Relaxed surfaces of RbTl3Cr2V2Cl10F2 (P1)

Miller indices refer to the conventional cell with roughly a = 12.1 Å, b = 6.7 Å, c = 6.0 Å, alpha = 90.0°, beta = 93.5°, gamma = 90.0°. A slab's termination, or an adsorbate's site, needn't be the most stable one. Unless it was free, the lattice is the bulk crystal's, which may come from another functional.

A (001) slab (40 Cl, 8 Cr, 8 F, 4 Rb, 12 Tl and 8 V atoms), relaxed in r2SCAN with the first 24 atoms held:
80
Lattice="13.723 0 0 6.5778 12.1522 0 0 0 27.757" pbc="T T F"
Cr 6.884 0.006 12.379
Cr 10.173 6.082 12.379
Cr 16.995 6.064 12.408
Cr 20.284 12.14 12.408
Cl 8.519 1.201 13.625
Cl 11.808 7.278 13.625
F 1.357 0.497 13.701
F 4.646 6.573 13.701
Rb 6.619 4.147 13.843
Rb 9.908 10.223 13.843
Cl 12.098 1.04 13.904
Tl 13.697 4.138 13.864
Cl 10.369 4.23 13.893
Cl 15.387 7.117 13.904
Tl 16.986 10.214 13.864
Cl 13.657 10.306 13.893
Cl 5.068 0.987 14.176
Cl 8.357 7.063 14.176
Cl 3.135 4.006 14.259
Cl 6.423 10.082 14.259
V 7.093 0.148 15.338
V 10.382 6.224 15.338
V 0.18 0.126 15.363
V 3.469 6.202 15.363
Tl 13.539 3.977 7.917
Tl 16.828 10.053 7.917
Cl 4.707 0.618 7.998
Cl 7.996 6.694 7.998
Cl 11.448 0.808 8.226
Cl 14.736 6.884 8.226
Cl 2.732 3.873 8.279
Cl 6.021 9.949 8.279
V 6.379 0.025 9.453
V 16.574 5.942 9.497
V 9.668 6.101 9.453
V 19.863 12.018 9.497
Cl 11.785 5.159 10.185
Cl 15.074 11.235 10.185
Tl 3.352 1.94 10.499
Cl 13.776 2.106 10.469
Tl 6.641 8.016 10.499
Cl 17.064 8.182 10.469
Cl 4.78 5.075 10.842
Cl 8.069 11.152 10.842
Cl 6.689 1.887 10.89
Cl 9.978 7.963 10.89
Tl 10.552 1.901 10.954
Tl 13.841 7.977 10.954
Cl 8.512 4.886 11.131
Cl 11.801 10.962 11.131
F 15.532 5.574 11.187
F 18.821 11.65 11.187
Cl 12.352 5.383 16.543
Cl 15.641 11.459 16.543
Tl 3.728 2.126 16.623
Cl 14.281 2.277 16.61
Tl 7.017 8.202 16.623
Cl 17.57 8.353 16.61
Cl 5.299 5.083 16.693
Cl 8.588 11.16 16.693
Cl 7.121 2.109 16.854
Cl 10.41 8.185 16.854
Cl 8.92 5.23 17.041
Cl 12.209 11.306 17.041
F 16.114 5.844 17.088
F 19.403 11.92 17.088
Tl 10.523 2.431 17.569
Tl 13.812 8.507 17.569
Cr 0.631 0.358 18.125
Cr 3.92 6.434 18.125
Cr 7.36 0.225 18.377
Cr 10.649 6.301 18.377
F 1.976 0.553 19.404
F 5.265 6.63 19.404
Rb 7.181 4.527 19.647
Rb 10.47 10.603 19.647
Cl 8.624 1.549 19.797
Cl 11.913 7.625 19.797
Cl 10.521 4.541 19.872
Cl 13.81 10.617 19.872
